Relaxed crystal structures

Tm2SiI2 (R-3m), relaxed in optB86b-vdW:
{"group": "R-3m", "cell": {"a": 4.127, "c": 31.293}, "sites": [["Tm", "6c", 0, 0, 0.3818], ["Si", "3a", 0, 0, 0], ["I", "6c", 0, 0, 0.2213]]}

Rb3I2 (R-3m), relaxed in optB86b-vdW:
{"group": "R-3m", "cell": {"a": 5.043, "c": 39.24}, "sites": [["I", "6c", 0, 0, 0.389], ["Rb", "3a", 0, 0, 0], ["Rb", "6c", 0, 0, 0.2203]]}

Rb2Ba2As (R-3m), relaxed in optB86b-vdW:
{"group": "R-3m", "cell": {"a": 4.743, "c": 47.495}, "sites": [["Ba", "6c", 0, 0, 0.3697], ["As", "3a", 0, 0, 0], ["Rb", "6c", 0, 0, 0.21]]}

Cs3Cl2 (R-3m), relaxed in optB86b-vdW:
{"group": "R-3m", "cell": {"a": 4.904, "c": 38.129}, "sites": [["Cl", "6c", 0, 0, 0.3859], ["Cs", "3a", 0, 0, 0], ["Cs", "6c", 0, 0, 0.2276]]}

CsCl (Fm-3m), relaxed in optB86b-vdW:
{"group": "Fm-3m", "cell": {"a": 6.914}, "sites": [["Cs", "4a", 0, 0, 0], ["Cl", "4b", 0.5, 0.5, 0.5]]}

Ac2TeI2 (R-3m), relaxed in PBE:
{"group": "R-3m", "cell": {"a": 4.723, "c": 35.674}, "sites": [["Ac", "6c", 0, 0, 0.3838], ["Te", "3a", 0, 0, 0], ["I", "6c", 0, 0, 0.2247]]}

Hf2AsI2 (R-3m), relaxed in PBE:
{"group": "R-3m", "cell": {"a": 4.028, "c": 32.666}, "sites": [["Hf", "6c", 0, 0, 0.3709], ["As", "3a", 0, 0, 0], ["I", "6c", 0, 0, 0.2352]]}

Cs2AcTe2 (R-3m), relaxed in optB86b-vdW:
{"group": "R-3m", "cell": {"a": 4.835, "c": 40.546}, "sites": [["Te", "6c", 0, 0, 0.379], ["Ac", "3a", 0, 0, 0], ["Cs", "6c", 0, 0, 0.2259]]}

La2I3 (R-3m), relaxed in PBE:
{"group": "R-3m", "cell": {"a": 4.281, "c": 38.616}, "sites": [["La", "6c", 0, 0, 0.3892], ["I", "3a", 0, 0, 0], ["I", "6c", 0, 0, 0.111]]}

Th2TeI2 (R-3m), relaxed in optB86b-vdW:
{"group": "R-3m", "cell": {"a": 3.927, "c": 37.606}, "sites": [["Th", "6c", 0, 0, 0.3929], ["Te", "3a", 0, 0, 0], ["I", "6c", 0, 0, 0.2127]]}

Th2AsCl2 (R-3m), relaxed in PBE:
{"group": "R-3m", "cell": {"a": 4.135, "c": 31.612}, "sites": [["Th", "6c", 0, 0, 0.3848], ["As", "3a", 0, 0, 0], ["Cl", "6c", 0, 0, 0.2262]]}

Rb3Cl2 (R-3m), relaxed in optB86b-vdW:
{"group": "R-3m", "cell": {"a": 4.635, "c": 35.864}, "sites": [["Cl", "6c", 0, 0, 0.3865], ["Rb", "3a", 0, 0, 0], ["Rb", "6c", 0, 0, 0.2259]]}
